Relaxed structures: Lu4Zr3O12

The amount of Sc in Lu4Zr3O12 was varied, by putting it in place of one Lu atom (site 4 of 4) in cells of 38 and 19 atoms. In each cell the atoms and the lattice relaxed.

Lu4Zr3O12 (P1), relaxed in PBEsol:
19
Lattice="6.2751 -0.0009 -0.0006 -1.0196 6.2017 -0.002 -1.0498 -1.1727 6.0882" pbc="T T T"
Lu 0.01 0.008 0.002
O 4.82 1.665 0.164
Lu 2.862 1.642 1.07
O 2.123 3.713 1.072
Lu -0.262 3.121 1.516
O 0.777 1.243 1.788
O 4.963 5.053 1.8
O 4.157 2.604 2.686
O 2.976 0.224 2.798
Lu 3.074 4.574 2.863
Zr 0.918 -0.158 3.349
O 0.646 4.087 3.307
O 5.271 -0.012 4.129
Zr 3.741 1.545 4.396
O 1.631 1.403 4.657
O 2.877 3.727 4.894
Zr 0.856 3.284 5.241
O -1.091 2.643 5.497
O 1.121 -1.037 5.678

Lu4Zr3O12 (P1), relaxed in r2SCAN:
19
Lattice="6.2994 -0.002 -0.0002 -1.0246 6.2323 -0.0054 -1.0532 -1.1815 6.1209" pbc="T T T"
Lu 0.004 0.006 0.002
O 4.837 1.675 0.164
Lu 2.875 1.643 1.072
O 2.132 3.727 1.071
Lu -0.264 3.137 1.528
O 0.778 1.253 1.801
O 4.979 5.077 1.8
O 4.17 2.614 2.705
O 2.991 0.217 2.809
Lu 3.082 4.593 2.868
O 0.638 4.11 3.327
Zr 0.923 -0.15 3.36
O 5.299 -0.018 4.152
Zr 3.768 1.547 4.417
O 1.643 1.407 4.677
O 2.88 3.755 4.916
Zr 0.86 3.298 5.266
O -1.095 2.65 5.524
O 1.126 -1.058 5.73

Lu4Zr3O12 (P1), relaxed in r2SCAN+D3(BJ)-ATM:
19
Lattice="6.2896 -0.0022 -0.0005 -1.0232 6.2198 -0.0053 -1.0518 -1.1791 6.1071" pbc="T T T"
Lu 0.005 0.005 0.002
O 4.83 1.669 0.164
Lu 2.87 1.641 1.068
O 2.128 3.721 1.07
Lu -0.263 3.13 1.524
O 0.778 1.25 1.797
O 4.97 5.066 1.797
O 4.165 2.609 2.697
O 2.986 0.218 2.801
Lu 3.078 4.584 2.862
O 0.64 4.099 3.318
Zr 0.921 -0.152 3.355
O 5.289 -0.017 4.143
Zr 3.761 1.544 4.407
O 1.639 1.403 4.67
O 2.877 3.745 4.906
Zr 0.859 3.292 5.255
O -1.095 2.648 5.512
O 1.124 -1.052 5.71

Sc substituting for Lu (site 4 of 4) in Lu4Zr3O12 (P1), 12.5% Sc, relaxed in HSE06:
38
Lattice="-5.2408 1.1644 -6.1019 5.2898 6.1982 -0.0098 2.0725 -5.0112 -6.1022" pbc="T T T"
O -0.977 -0.063 -11.092
O -2.381 -2.604 -10.407
O 1.79 1.211 -10.386
O 0.997 -1.192 -9.507
O -0.173 -3.597 -9.382
Sc 0.01 0.737 -9.379
O -2.643 0.204 -8.864
Zr 3.05 2.209 -8.844
O 1.121 2.319 -8.084
Zr 0.593 -2.27 -7.806
Zr -0.403 3.844 -7.803
O -1.52 -2.44 -7.539
O -0.295 -0.088 -7.413
Zr -2.311 -0.565 -6.97
Zr 4.014 -0.557 -6.94
O 2.04 -1.179 -6.683
O 1.027 4.974 -6.706
O -3.049 1.294 -6.48
O 3.241 1.311 -6.535
Lu 1.065 1.144 -6.134
Lu -5.232 1.168 -6.102
O 0.608 -3.333 -5.952
O -0.392 2.83 -5.935
O 3.206 4.877 -5.056
Lu -2.359 2.829 -5.022
Lu 3.941 2.785 -5.035
Lu 1.776 -1.905 -4.563
Lu 0.81 4.285 -4.58
O 0.727 0.034 -4.315
O 1.864 2.399 -4.306
O 5.204 3.747 -3.406
O 4.079 1.297 -3.28
Lu -1.152 -0.456 -3.237
O 1.719 5.267 -2.786
Zr 1.978 1.011 -2.749
O 0.068 1.177 -1.96
O 2.714 2.572 -1.441
O 3.937 4.912 -1.194

Sc substituting for Lu (site 4 of 4) in Lu4Zr3O12 (P1), 12.5% Sc, relaxed in PBEsol:
38
Lattice="-5.2238 1.1584 -6.0702 5.2713 6.1673 -0.0084 2.0643 -4.9866 -6.0694" pbc="T T T"
O -0.978 -0.062 -11.019
O -2.374 -2.59 -10.362
O 1.782 1.202 -10.333
O 1.002 -1.185 -9.464
O -0.175 -3.58 -9.347
Sc 0.013 0.738 -9.317
O -2.622 0.186 -8.829
Zr 3.036 2.185 -8.795
O 1.104 2.307 -8.042
Zr 0.581 -2.26 -7.763
Zr -0.417 3.832 -7.758
O -1.518 -2.431 -7.491
O -0.283 -0.088 -7.367
Zr -2.298 -0.557 -6.924
Zr 3.999 -0.552 -6.894
O 1.02 4.958 -6.66
O 2.027 -1.169 -6.638
O -3.043 1.31 -6.466
O 3.222 1.323 -6.513
Lu 1.066 1.145 -6.097
Lu -5.207 1.164 -6.07
O 0.605 -3.334 -5.914
O -0.393 2.807 -5.896
Lu -2.355 2.826 -4.993
Lu 3.924 2.778 -5.003
O 3.192 4.85 -5.012
Lu 0.806 4.26 -4.562
Lu 1.766 -1.901 -4.548
O 0.718 0.03 -4.292
O 1.854 2.387 -4.29
O 5.196 3.734 -3.396
O 4.06 1.299 -3.272
Lu -1.144 -0.452 -3.213
O 1.721 5.228 -2.779
Zr 1.97 0.991 -2.731
O 0.054 1.167 -1.951
O 2.695 2.557 -1.423
O 3.938 4.878 -1.189

Sc substituting for Lu (site 4 of 4) in Lu4Zr3O12 (P1), 12.5% Sc, relaxed in r2SCAN:
38
Lattice="-5.2446 1.1676 -6.102 5.2903 6.1983 -0.0102 2.0723 -5.0104 -6.0981" pbc="T T T"
O -0.985 -0.067 -11.081
O -2.386 -2.595 -10.408
O 1.783 1.212 -10.393
O 1.003 -1.19 -9.507
O -0.172 -3.6 -9.396
Sc 0.005 0.742 -9.375
O -2.642 0.198 -8.869
Zr 3.047 2.209 -8.845
O 1.116 2.322 -8.08
Zr 0.594 -2.272 -7.803
Zr -0.406 3.852 -7.801
O -1.52 -2.44 -7.532
O -0.292 -0.075 -7.404
Zr -2.308 -0.557 -6.961
Zr 4.014 -0.552 -6.93
O 2.035 -1.176 -6.673
O 1.021 4.983 -6.696
O -3.056 1.307 -6.48
O 3.235 1.321 -6.528
Lu -5.235 1.172 -6.101
Lu 1.064 1.151 -6.129
O 0.607 -3.344 -5.941
O -0.396 2.825 -5.927
Lu -2.362 2.834 -5.022
Lu 3.94 2.79 -5.032
O 3.205 4.875 -5.044
Lu 1.776 -1.906 -4.565
Lu 0.807 4.285 -4.582
O 0.719 0.031 -4.321
O 1.859 2.406 -4.308
O 5.212 3.753 -3.409
O 4.08 1.301 -3.294
Lu -1.15 -0.455 -3.237
O 1.716 5.259 -2.792
Zr 1.978 1.008 -2.749
O 0.062 1.172 -1.96
O 2.713 2.57 -1.434
O 3.943 4.92 -1.197

Sc substituting for Lu (site 4 of 4) in Lu4Zr3O12 (P1), 12.5% Sc, relaxed in r2SCAN+D3(BJ)-ATM:
38
Lattice="-5.2357 1.1658 -6.0891 5.2812 6.1858 -0.0106 2.0692 -5.0003 -6.0851" pbc="T T T"
O -0.985 -0.065 -11.056
O -2.382 -2.59 -10.388
O 1.778 1.21 -10.37
O 1.001 -1.187 -9.488
O -0.172 -3.592 -9.378
Sc 0.002 0.741 -9.353
O -2.629 0.195 -8.853
Zr 3.04 2.203 -8.826
O 1.113 2.319 -8.062
Zr 0.592 -2.267 -7.787
Zr -0.407 3.848 -7.783
O -1.52 -2.436 -7.514
O -0.289 -0.076 -7.386
Zr -2.302 -0.556 -6.945
Zr 4.008 -0.551 -6.916
O 2.031 -1.173 -6.659
O 1.019 4.977 -6.68
O -3.051 1.309 -6.475
O 3.23 1.321 -6.517
Lu 1.063 1.15 -6.114
Lu -5.225 1.168 -6.088
O 0.606 -3.34 -5.929
O -0.395 2.818 -5.914
Lu -2.359 2.831 -5.014
Lu 3.934 2.785 -5.022
O 3.2 4.867 -5.032
Lu 1.774 -1.903 -4.557
Lu 0.805 4.276 -4.572
O 0.719 0.031 -4.31
O 1.856 2.402 -4.298
O 5.206 3.746 -3.404
O 4.072 1.301 -3.288
Lu -1.148 -0.453 -3.23
O 1.715 5.247 -2.787
Zr 1.975 1.004 -2.74
O 0.059 1.17 -1.956
O 2.706 2.564 -1.427
O 3.939 4.905 -1.195

Sc substituting for Lu (site 4 of 4) in Lu4Zr3O12 (P1), 25% Sc, relaxed in HSE06:
19
Lattice="6.3016 0.0224 -0.0029 -1.0008 6.1468 -0.0044 -1.0608 -1.1697 6.0833" pbc="T T T"
O 4.844 1.668 0.164
Lu 2.882 1.635 1.08
O 2.209 3.759 1.099
Lu -0.288 3.078 1.536
O 0.807 1.219 1.793
O 4.925 5.033 1.804
O 4.143 2.618 2.692
O 3.027 0.152 2.818
Sc 3.159 4.557 2.816
O 0.571 4.026 3.317
Zr 0.927 -0.163 3.366
O 5.308 0.012 4.12
Zr 3.78 1.531 4.386
O 1.666 1.396 4.654
O 2.88 3.757 4.787
Zr 0.889 3.27 5.234
O -1.089 2.635 5.513
O 1.123 -1.018 5.664
Lu 4.246 4.969 6.054

Sc substituting for Lu (site 4 of 4) in Lu4Zr3O12 (P1), 25% Sc, relaxed in PBEsol:
19
Lattice="6.2795 0.0208 -0.0028 -0.9988 6.1178 -0.0056 -1.0566 -1.165 6.0545" pbc="T T T"
O 4.826 1.646 0.168
Lu 2.87 1.636 1.078
O 2.196 3.738 1.108
Lu -0.287 3.06 1.519
O 0.802 1.215 1.776
O 4.908 5.006 1.791
O 4.141 2.607 2.67
O 3.013 0.158 2.792
Sc 3.154 4.538 2.813
Zr 0.922 -0.175 3.347
O 0.579 3.993 3.292
O 5.277 0.003 4.097
Zr 3.753 1.526 4.366
O 1.652 1.384 4.641
O 2.883 3.729 4.768
Zr 0.887 3.256 5.218
O -1.089 2.626 5.492
O 1.115 -0.997 5.627
Lu -2.041 4.927 6.028

Sc substituting for Lu (site 4 of 4) in Lu4Zr3O12 (P1), 25% Sc, relaxed in r2SCAN:
19
Lattice="6.3039 0.0205 -0.0018 -1.0031 6.1504 -0.0074 -1.0597 -1.1728 6.0853" pbc="T T T"
O 4.845 1.659 0.17
Lu 2.884 1.637 1.08
O 2.203 3.75 1.107
Lu -0.287 3.078 1.53
O 0.805 1.225 1.789
O 4.923 5.031 1.792
O 4.154 2.617 2.687
O 3.03 0.152 2.803
Sc 3.16 4.558 2.816
O 0.57 4.019 3.312
Zr 0.927 -0.166 3.361
O 5.308 0.004 4.123
Zr 3.782 1.53 4.387
O 1.666 1.391 4.66
O 2.887 3.761 4.792
Zr 0.891 3.272 5.241
O -1.093 2.637 5.519
O 1.122 -1.016 5.674
Lu 4.249 4.971 6.056

Sc substituting for Lu (site 4 of 4) in Lu4Zr3O12 (P1), 25% Sc, relaxed in r2SCAN+D3(BJ)-ATM:
19
Lattice="6.2918 0.0196 -0.0021 -1.002 6.1389 -0.0078 -1.0578 -1.1708 6.0725" pbc="T T T"
O 4.836 1.653 0.17
Lu 2.877 1.635 1.077
O 2.196 3.744 1.106
Lu -0.286 3.072 1.526
O 0.802 1.222 1.785
O 4.913 5.021 1.789
O 4.147 2.613 2.68
O 3.023 0.153 2.795
Sc 3.152 4.549 2.812
O 0.576 4.009 3.302
Zr 0.925 -0.169 3.355
O 5.295 0.003 4.113
Zr 3.773 1.527 4.377
O 1.66 1.387 4.653
O 2.883 3.751 4.783
Zr 0.89 3.266 5.23
O -1.092 2.633 5.507
O 1.119 -1.011 5.657
Lu -2.052 4.941 6.046
